Relaxed crystal structures

HoIr2Si2 (I4/mmm), relaxed in r2SCAN:
{"group": "I4/mmm", "cell": {"a": 4.054, "c": 9.886}, "sites": [["Ho", "2a", 0, 0, 0], ["Ir", "4d", 0, 0.5, 0.25], ["Si", "4e", 0, 0, 0.3783]]}

HoAu2Si2 (I4/mmm), relaxed in r2SCAN:
{"group": "I4/mmm", "cell": {"a": 4.238, "c": 10.132}, "sites": [["Ho", "2a", 0, 0, 0], ["Au", "4d", 0, 0.5, 0.25], ["Si", "4e", 0, 0, 0.3879]]}

HoAg2Si2 (I4/mmm), relaxed in r2SCAN:
{"group": "I4/mmm", "cell": {"a": 4.114, "c": 10.728}, "sites": [["Ho", "2a", 0, 0, 0], ["Ag", "4d", 0, 0.5, 0.25], ["Si", "4e", 0, 0, 0.3942]]}

Li2HoSi2 (I4/mmm), relaxed in r2SCAN:
{"group": "I4/mmm", "cell": {"a": 3.973, "c": 11.3}, "sites": [["Ho", "2a", 0, 0, 0], ["Li", "4d", 0, 0.5, 0.25], ["Si", "4e", 0, 0, 0.3979]]}

HoPt2Si2 (I4/mmm), relaxed in r2SCAN:
{"group": "I4/mmm", "cell": {"a": 4.16, "c": 9.794}, "sites": [["Ho", "2a", 0, 0, 0], ["Pt", "4d", 0, 0.5, 0.25], ["Si", "4e", 0, 0, 0.3819]]}

HoCd2Si2 (I4/mmm), relaxed in r2SCAN:
{"group": "I4/mmm", "cell": {"a": 4.123, "c": 12.021}, "sites": [["Ho", "2a", 0, 0, 0], ["Cd", "4d", 0, 0.5, 0.25], ["Si", "4e", 0, 0, 0.4039]]}

Na2HoSi2 (I4/mmm), relaxed in r2SCAN:
{"group": "I4/mmm", "cell": {"a": 4.1, "c": 13.128}, "sites": [["Ho", "2a", 0, 0, 0], ["Na", "4d", 0, 0.5, 0.25], ["Si", "4e", 0, 0, 0.4125]]}

HoRu2Si2 (I4/mmm), relaxed in r2SCAN:
{"group": "I4/mmm", "cell": {"a": 4.161, "c": 9.459}, "sites": [["Ho", "2a", 0, 0, 0], ["Ru", "4d", 0, 0.5, 0.25], ["Si", "4e", 0, 0, 0.3679]]}

HoAg2Si2 (I4/mmm), relaxed in PBEsol:
{"group": "I4/mmm", "cell": {"a": 4.076, "c": 10.646}, "sites": [["Ho", "2a", 0, 0, 0], ["Ag", "4d", 0, 0.5, 0.25], ["Si", "4e", 0, 0, 0.3932]]}

HoAu2Si2 (I4/mmm), relaxed in PBEsol:
{"group": "I4/mmm", "cell": {"a": 4.197, "c": 10.136}, "sites": [["Ho", "2a", 0, 0, 0], ["Au", "4d", 0, 0.5, 0.25], ["Si", "4e", 0, 0, 0.3877]]}
